Relaxed structures: C2/m Ga2O3(100) on I-42d AgAlS2(101)

4 cells of Ga2O3(100) on 2 of AgAlS2(101), with [001] along [010]; the film is strained by −1.7% and −3.3% in the plane and +3.0% along its normal. The learned potential PET-MAD placed the film on the substrate, for up to three pairs of terminations. DFT then relaxed up to 6 Å on each side of the interface, with the rest of the substrate held and the rest of the film rigid, and the same atoms of each slab alone.

The interface (16 Ag, 16 Al, 64 Ga, 96 O and 32 S atoms), relaxed in r2SCAN+rVV10:
224
Lattice="5.7075 0 0 0 11.7561 0 0 0 57.6" pbc="T T F"
S 2.004 2.576 7.278
S 4.857 8.454 7.278
Ag 0.199 1.154 7.755
Ag 3.052 7.032 7.755
Ag 0.299 3.887 8.537
Ag 3.152 9.765 8.537
S 4.156 0.287 9.084
S 1.302 6.165 9.084
Al 2.778 2.108 9.296
Al 5.631 7.986 9.296
S 4.008 3.885 10.023
S 1.154 9.763 10.023
Al 2.858 5.718 10.674
Al 0.005 11.596 10.674
S 1.434 1.535 11.06
S 4.288 7.413 11.06
Ag 5.686 3.453 11.897
Ag 2.833 9.331 11.897
S 1.679 5.259 12.532
S 4.532 11.137 12.532
Ag 2.854 1.197 13.156
Ag 0 7.075 13.156
S 4.281 3.135 14
S 1.427 9.013 14
Al 2.854 4.829 14.403
Al 0 10.707 14.403
S 1.175 0.767 15.027
S 4.029 6.645 15.027
Al 0 2.583 15.651
Al 2.854 8.461 15.651
S 1.427 4.276 16.055
S 4.281 10.154 16.055
Ag 2.854 0.336 16.898
Ag 0 6.214 16.898
S 4.532 2.152 17.522
S 1.679 8.03 17.522
Ag 2.854 3.968 18.146
Ag 0 9.846 18.146
S 1.427 0.028 18.989
S 4.281 5.906 18.989
Al 0 1.722 19.393
Al 2.854 7.6 19.393
S 1.175 3.538 20.017
S 4.029 9.416 20.017
Al 0 5.353 20.641
Al 2.854 11.232 20.641
S 1.381 7.088 21.044
S 4.247 1.195 21.058
Ag 2.732 3.09 22.021
Ag 5.566 8.987 22.053
S 4.475 4.931 22.452
S 1.692 10.764 22.494
Ag 5.492 0.58 23.175
Ag 2.645 6.629 23.186
S 1.152 2.602 24.011
S 4.143 8.5 24.142
Al 5.663 4.497 24.305
Al 2.814 10.314 24.394
S 3.932 0.39 25.221
S 1.131 6.186 25.182
Al 2.656 2.198 25.598
S 3.854 4.071 25.557
Al 0.084 8.102 25.64
S 1.182 9.967 25.791
O 2.498 2.121 27.455
O 5.346 8.047 27.521
O 5.187 2.198 27.792
Ga 4.119 3.797 27.847
Ga 4.01 0.701 27.898
O 5.343 5.261 27.91
O 2.831 8.085 27.853
O 5.223 10.98 27.918
O 2.775 5.203 27.977
O 2.744 11.047 27.973
Ga 4.016 6.615 28.111
Ga 3.946 9.599 28.099
Ga 1.079 2.196 28.703
Ga 1.181 8.101 28.691
Ga 1.192 5.176 28.847
Ga 1.118 11.021 28.776
O 1.112 0.766 29.837
O 1.15 3.636 29.831
O 4.026 3.677 29.843
O 1.112 9.521 29.836
O 3.988 0.786 29.872
O 1.14 6.697 29.866
O 4.086 6.675 29.989
O 4.055 9.533 29.978
Ga 4.012 5.129 30.945
Ga 3.999 11.077 30.948
Ga 4.003 2.237 30.952
Ga 3.991 8.106 31.092
Ga 1.224 0.763 31.794
Ga 1.227 3.678 31.802
Ga 1.223 6.635 31.816
Ga 1.214 9.574 31.803
O 2.452 2.223 31.916
O 2.437 5.157 31.863
O 2.43 11.041 31.875
O 5.547 2.228 31.989
O 5.557 5.151 31.977
O 2.424 8.107 31.975
O 5.563 8.107 32.034
O 5.546 11.051 31.978
O 1.009 0.746 33.85
O 1.009 3.685 33.85
O 1.009 6.624 33.85
O 1.009 9.563 33.85
O 4.108 0.77 33.947
O 4.108 3.709 33.947
O 4.108 6.648 33.947
O 4.108 9.587 33.947
Ga 5.328 2.238 34.026
Ga 5.328 5.177 34.026
Ga 5.328 8.116 34.026
Ga 5.328 11.056 34.026
Ga 2.547 0.755 34.894
Ga 2.547 3.693 34.894
Ga 2.547 6.633 34.894
Ga 2.547 9.572 34.894
O 2.517 2.224 35.981
O 5.466 2.232 35.978
O 2.517 5.163 35.981
O 5.466 5.171 35.978
O 2.517 8.102 35.981
O 5.466 8.11 35.978
O 2.517 11.041 35.981
O 5.466 11.049 35.978
Ga 5.438 0.762 37.065
Ga 5.438 3.701 37.065
Ga 5.438 6.64 37.065
Ga 5.438 9.579 37.065
Ga 2.655 2.217 37.934
Ga 2.655 5.156 37.934
Ga 2.655 8.095 37.934
Ga 2.655 11.034 37.934
O 3.877 0.746 38.011
O 3.877 3.685 38.011
O 3.877 6.624 38.011
O 3.877 9.563 38.011
O 1.266 0.769 38.112
O 1.266 3.708 38.112
O 1.266 6.647 38.112
O 1.266 9.587 38.112
O 2.442 2.215 39.972
O 2.442 5.154 39.972
O 2.442 8.093 39.972
O 2.442 11.032 39.972
Ga 1.053 0.769 40.149
O 5.541 2.24 40.07
Ga 1.053 3.708 40.149
O 5.541 5.179 40.07
Ga 1.053 6.647 40.149
O 5.541 8.118 40.07
Ga 1.053 9.586 40.149
O 5.541 11.057 40.07
Ga 3.98 2.224 41.017
Ga 3.98 5.163 41.017
Ga 3.98 8.102 41.017
Ga 3.98 11.041 41.017
O 1.192 0.762 42.101
O 3.95 0.754 42.104
O 1.192 3.701 42.101
O 3.95 3.693 42.104
O 1.192 6.641 42.101
O 3.95 6.632 42.104
O 1.192 9.579 42.101
O 3.95 9.572 42.104
Ga 1.163 2.232 43.187
Ga 1.163 5.17 43.187
Ga 1.163 8.11 43.187
Ga 1.163 11.049 43.187
Ga 4.088 0.747 44.056
O 5.309 2.215 44.133
Ga 4.088 3.687 44.056
O 5.309 5.154 44.133
Ga 4.088 6.625 44.056
O 5.309 8.093 44.133
Ga 4.088 9.565 44.056
O 5.309 11.032 44.133
O 2.699 2.239 44.234
O 2.699 5.178 44.234
O 2.699 8.117 44.234
O 2.699 11.056 44.234
O 3.866 0.762 46.082
O 3.866 3.701 46.082
O 3.866 6.64 46.082
O 3.866 9.579 46.082
O 1.286 0.764 46.156
O 1.286 3.703 46.156
O 1.286 6.642 46.156
O 1.286 9.581 46.156
Ga 2.495 2.233 46.296
Ga 2.495 5.172 46.296
Ga 2.495 8.111 46.296
Ga 2.495 11.05 46.296
Ga 5.425 0.763 47.061
Ga 5.425 3.702 47.061
Ga 5.425 6.641 47.061
Ga 5.425 9.58 47.061
O 5.392 2.233 48.128
O 5.392 5.172 48.128
O 5.392 8.111 48.128
O 5.392 11.05 48.128
O 2.584 2.233 48.261
O 2.584 5.172 48.261
O 2.584 8.111 48.261
O 2.584 11.05 48.261
Ga 2.576 0.764 49.372
Ga 2.576 3.703 49.372
Ga 2.576 6.642 49.372
Ga 2.576 9.581 49.372
Ga 5.422 2.232 50.028
Ga 5.422 5.171 50.028
Ga 5.422 8.11 50.028
Ga 5.422 11.049 50.028
O 0.972 0.762 50.299
O 4.17 0.763 50.317
O 0.972 3.701 50.299
O 4.17 3.702 50.317
O 0.972 6.64 50.299
O 4.17 6.641 50.317
O 0.972 9.579 50.299
O 4.17 9.58 50.317

The strained slab of C2/m Ga2O3(100) alone (64 Ga and 96 O atoms), relaxed in r2SCAN+rVV10:
160
Lattice="5.7075 0 0 0 11.7561 0 0 0 35.84" pbc="T T F"
O 2.729 2.24 6.671
O 5.242 2.24 6.651
O 2.728 5.179 6.671
O 5.242 5.178 6.65
O 2.729 8.118 6.671
O 5.242 8.118 6.651
O 2.729 11.057 6.672
O 5.241 11.057 6.651
Ga 3.987 0.771 6.926
Ga 3.987 3.709 6.926
Ga 3.987 6.648 6.926
Ga 3.987 9.587 6.926
Ga 1.126 2.24 7.598
Ga 1.125 5.179 7.598
Ga 1.126 8.118 7.598
Ga 1.126 11.057 7.598
O 1.115 0.77 8.705
O 1.115 3.709 8.705
O 1.115 6.648 8.705
O 1.115 9.588 8.705
O 4.014 0.769 8.826
O 4.014 3.708 8.826
O 4.014 6.648 8.826
O 4.014 9.587 8.826
Ga 3.982 2.239 9.89
Ga 3.982 5.178 9.89
Ga 3.982 8.117 9.89
Ga 3.982 11.056 9.89
Ga 1.204 0.771 10.672
Ga 1.204 3.709 10.672
Ga 1.204 6.649 10.672
Ga 1.204 9.588 10.672
O 2.414 2.24 10.795
O 2.414 5.179 10.795
O 2.414 8.118 10.795
O 2.413 11.057 10.795
O 5.541 2.241 10.875
O 5.541 5.18 10.875
O 5.541 8.119 10.875
O 5.541 11.058 10.875
O 0.999 0.761 12.729
O 0.999 3.7 12.729
O 0.999 6.639 12.729
O 0.999 9.579 12.729
O 4.098 0.786 12.826
O 4.098 3.725 12.826
O 4.098 6.664 12.826
O 4.098 9.603 12.826
Ga 5.317 2.254 12.905
Ga 5.317 5.193 12.905
Ga 5.317 8.132 12.905
Ga 5.317 11.071 12.905
Ga 2.537 0.77 13.773
Ga 2.537 3.709 13.773
Ga 2.537 6.648 13.773
Ga 2.537 9.587 13.773
O 2.507 2.24 14.86
O 5.456 2.248 14.857
O 2.507 5.179 14.86
O 5.456 5.187 14.857
O 2.507 8.118 14.86
O 5.456 8.126 14.857
O 2.507 11.057 14.86
O 5.456 11.065 14.857
Ga 5.427 0.778 15.944
Ga 5.427 3.717 15.944
Ga 5.427 6.656 15.944
Ga 5.427 9.595 15.944
Ga 2.645 2.233 16.812
Ga 2.645 5.172 16.812
Ga 2.645 8.111 16.812
Ga 2.645 11.05 16.812
O 3.866 0.762 16.89
O 3.866 3.701 16.89
O 3.866 6.64 16.89
O 3.866 9.579 16.89
O 1.255 0.785 16.99
O 1.255 3.724 16.99
O 1.255 6.663 16.99
O 1.255 9.602 16.99
O 2.431 2.231 18.851
O 5.531 2.256 18.948
O 2.431 5.17 18.851
O 5.531 5.194 18.948
O 2.431 8.109 18.851
O 5.531 8.133 18.948
O 2.431 11.048 18.851
O 5.531 11.073 18.948
Ga 1.043 0.785 19.028
Ga 1.043 3.724 19.028
Ga 1.043 6.663 19.028
Ga 1.043 9.602 19.028
Ga 3.969 2.24 19.896
Ga 3.969 5.179 19.896
Ga 3.969 8.118 19.896
Ga 3.969 11.057 19.896
O 1.181 0.778 20.979
O 3.939 0.77 20.983
O 1.181 3.717 20.979
O 3.939 3.709 20.983
O 3.939 6.648 20.983
O 1.181 6.656 20.979
O 1.181 9.595 20.979
O 3.939 9.587 20.983
Ga 1.153 2.247 22.066
Ga 1.153 5.186 22.066
Ga 1.153 8.125 22.066
Ga 1.153 11.064 22.066
Ga 4.077 0.763 22.935
Ga 4.077 3.702 22.935
Ga 4.077 6.641 22.935
Ga 4.077 9.58 22.935
O 5.299 2.231 23.012
O 5.299 5.17 23.012
O 5.299 8.109 23.012
O 5.299 11.048 23.012
O 2.688 2.255 23.113
O 2.688 5.194 23.113
O 2.688 8.133 23.113
O 2.688 11.072 23.113
O 1.276 0.78 25.035
O 3.856 0.778 24.961
O 1.276 3.719 25.035
O 3.856 3.717 24.961
O 1.276 6.658 25.035
O 3.856 6.656 24.961
O 1.276 9.597 25.035
O 3.856 9.595 24.961
Ga 2.485 2.248 25.175
Ga 2.485 5.188 25.175
Ga 2.485 8.127 25.175
Ga 2.485 11.066 25.175
Ga 5.415 0.779 25.94
Ga 5.415 3.718 25.94
Ga 5.415 6.657 25.94
Ga 5.415 9.596 25.94
O 5.382 2.248 27.006
O 5.382 5.188 27.006
O 5.382 8.127 27.006
O 5.382 11.066 27.006
O 2.573 2.249 27.14
O 2.573 5.188 27.14
O 2.573 8.127 27.14
O 2.573 11.066 27.14
Ga 2.565 0.779 28.251
Ga 2.565 3.718 28.251
Ga 2.565 6.657 28.251
Ga 2.565 9.596 28.251
Ga 5.412 2.248 28.907
Ga 5.412 5.187 28.907
Ga 5.412 8.126 28.907
Ga 5.412 11.065 28.907
O 0.962 0.778 29.178
O 4.159 0.779 29.196
O 0.962 3.717 29.178
O 4.159 3.718 29.196
O 0.962 6.656 29.178
O 4.159 6.657 29.196
O 0.962 9.595 29.178
O 4.159 9.596 29.196

The interface (16 Ag, 16 Al, 64 Ga, 96 O and 32 S atoms), relaxed in r2SCAN+rVV10:
224
Lattice="5.7075 0 0 0 11.7561 0 0 0 57.6" pbc="T T F"
S 4.214 0.353 7.004
S 1.361 6.231 7.004
S 4.085 3.973 7.805
S 1.231 9.851 7.805
Al 3.216 1.971 8.02
Al 0.363 7.849 8.02
Al 2.831 5.673 8.555
Al 5.684 11.551 8.555
S 1.316 1.601 9.076
S 4.169 7.479 9.076
Ag 5.572 3.585 9.815
Ag 2.718 9.463 9.815
S 1.691 5.254 10.484
S 4.545 11.132 10.484
Ag 2.859 1.194 11.064
Ag 0.005 7.072 11.064
S 4.281 3.135 11.953
S 1.427 9.013 11.953
Al 2.854 4.829 12.357
Al 0 10.707 12.357
S 1.175 0.767 12.98
S 4.029 6.645 12.98
Al 0 2.583 13.604
Al 2.854 8.461 13.604
S 1.427 4.276 14.008
S 4.281 10.154 14.008
Ag 2.854 0.336 14.852
Ag 0 6.214 14.852
S 4.532 2.152 15.475
S 1.679 8.03 15.475
Ag 2.854 3.968 16.099
Ag 0 9.846 16.099
S 1.427 0.028 16.943
S 4.281 5.906 16.943
Al 0 1.722 17.346
Al 2.854 7.6 17.346
S 1.175 3.538 17.97
S 4.029 9.416 17.97
Al 0 5.353 18.594
Al 2.854 11.232 18.594
S 4.281 1.169 18.998
S 1.427 7.047 18.998
Ag 2.854 3.107 19.841
Ag 0 8.985 19.841
S 4.532 4.923 20.465
S 1.679 10.801 20.465
Ag 5.702 0.849 21.094
Ag 2.873 6.755 21.087
S 1.409 2.797 21.945
S 4.293 8.697 21.939
Al 5.694 4.487 22.346
Al 2.835 10.357 22.344
S 3.978 0.456 22.937
S 1.163 6.321 22.927
Al 2.799 2.262 23.644
Al 5.663 8.109 23.657
S 4.173 4.035 23.974
S 1.343 9.905 23.986
Ag 0.097 0.354 24.549
Ag 3.049 6.316 24.508
Ag 3.029 9.064 25.461
S 1.893 1.665 25.573
Ag 5.67 3.155 25.617
S 4.87 7.543 25.614
O 0.554 3.259 28.031
O 3.094 6.173 28.047
O 3.101 9.109 28.031
O 3.138 0.244 28.071
O 0.585 0.272 28.065
Ga 1.891 1.748 28.14
O 3.125 3.267 28.055
O 0.596 6.151 28.099
O 0.605 9.114 28.09
Ga 1.858 4.703 28.335
Ga 1.829 7.629 28.329
Ga 1.846 10.586 28.338
Ga 4.715 0.282 29.021
Ga 4.692 3.236 29.035
Ga 4.686 6.171 28.988
Ga 4.699 9.105 28.988
O 1.87 1.766 30.13
O 4.687 1.759 30.112
O 4.679 4.714 30.115
O 4.678 7.639 30.095
O 4.691 10.56 30.111
O 1.869 4.698 30.224
O 1.878 7.64 30.227
O 1.882 10.571 30.227
Ga 1.849 0.32 31.237
Ga 1.846 3.202 31.248
Ga 1.838 6.165 31.29
Ga 1.839 9.11 31.296
Ga 4.775 1.758 32.074
Ga 4.774 4.696 32.072
Ga 4.767 7.638 32.064
Ga 4.776 10.579 32.068
O 0.286 0.294 32.17
O 0.282 3.226 32.176
O 0.271 6.171 32.194
O 0.271 9.104 32.198
O 3.397 0.295 32.258
O 3.396 3.223 32.26
O 3.398 6.167 32.271
O 3.401 9.105 32.273
O 4.562 1.768 34.12
O 4.562 4.707 34.12
O 4.562 7.646 34.12
O 4.562 10.585 34.12
O 1.953 1.744 34.217
O 1.953 4.683 34.217
O 1.953 7.622 34.217
O 1.953 10.561 34.217
Ga 3.173 0.276 34.296
Ga 3.173 3.215 34.296
Ga 3.173 6.154 34.296
Ga 3.173 9.093 34.296
Ga 0.392 1.76 35.164
Ga 0.392 4.699 35.164
Ga 0.392 7.638 35.164
Ga 0.392 10.577 35.164
O 3.311 0.282 36.248
O 3.311 3.221 36.248
O 3.311 6.16 36.248
O 3.311 9.099 36.248
O 0.362 0.29 36.251
O 0.362 3.229 36.251
O 0.362 6.168 36.251
O 0.362 9.107 36.251
Ga 3.283 1.752 37.335
Ga 3.283 4.691 37.335
Ga 3.283 7.63 37.335
Ga 3.283 10.569 37.335
Ga 0.5 0.297 38.203
Ga 0.5 3.236 38.203
Ga 0.5 6.175 38.203
Ga 0.5 9.114 38.203
O 1.722 1.768 38.281
O 1.722 4.707 38.281
O 1.722 7.646 38.281
O 1.722 10.585 38.281
O 4.818 1.744 38.381
O 4.818 4.684 38.381
O 4.818 7.623 38.381
O 4.818 10.562 38.381
O 0.287 0.299 40.242
O 0.287 3.238 40.242
O 0.287 6.177 40.242
O 0.287 9.116 40.242
O 3.386 0.274 40.34
O 3.386 3.213 40.34
O 3.386 6.152 40.34
O 3.386 9.091 40.34
Ga 4.605 1.745 40.419
Ga 4.605 4.684 40.419
Ga 4.605 7.623 40.419
Ga 4.605 10.562 40.419
Ga 1.824 0.29 41.287
Ga 1.824 3.229 41.287
Ga 1.824 6.168 41.287
Ga 1.824 9.107 41.287
O 1.795 1.76 42.374
O 4.744 1.752 42.37
O 1.795 4.699 42.374
O 4.744 4.691 42.37
O 1.795 7.638 42.374
O 4.744 7.63 42.37
O 1.795 10.577 42.374
O 4.744 10.569 42.37
Ga 4.715 0.282 43.457
Ga 4.715 3.222 43.457
Ga 4.715 6.16 43.457
Ga 4.715 9.1 43.457
Ga 1.933 1.766 44.326
Ga 1.933 4.705 44.326
Ga 1.933 7.645 44.326
Ga 1.933 10.584 44.326
O 3.154 0.299 44.403
O 3.154 3.238 44.403
O 3.154 6.177 44.403
O 3.154 9.116 44.403
O 0.543 0.275 44.504
O 0.543 3.214 44.504
O 0.543 6.153 44.504
O 0.543 9.092 44.504
O 1.711 1.752 46.352
O 4.839 1.75 46.426
O 1.711 4.691 46.352
O 4.839 4.689 46.426
O 1.711 7.63 46.352
O 4.839 7.628 46.426
O 1.711 10.569 46.352
O 4.839 10.567 46.426
Ga 0.34 0.281 46.566
Ga 0.34 3.22 46.566
Ga 0.34 6.159 46.566
Ga 0.34 9.098 46.566
Ga 3.27 1.751 47.331
Ga 3.27 4.69 47.331
Ga 3.27 7.629 47.331
Ga 3.27 10.568 47.331
O 3.237 0.281 48.398
O 3.237 3.22 48.398
O 3.237 6.159 48.398
O 3.237 9.098 48.398
O 0.429 0.281 48.531
O 0.429 3.22 48.531
O 0.429 6.159 48.531
O 0.429 9.098 48.531
Ga 0.421 1.75 49.642
Ga 0.421 4.689 49.642
Ga 0.421 7.628 49.642
Ga 0.421 10.568 49.642
Ga 3.267 0.282 50.298
Ga 3.267 3.221 50.298
Ga 3.267 6.16 50.298
Ga 3.267 9.099 50.298
O 2.015 1.751 50.587
O 4.524 1.752 50.569
O 2.015 4.69 50.587
O 4.524 4.691 50.569
O 2.015 7.629 50.587
O 4.524 7.63 50.569
O 2.015 10.568 50.587
O 4.524 10.569 50.569
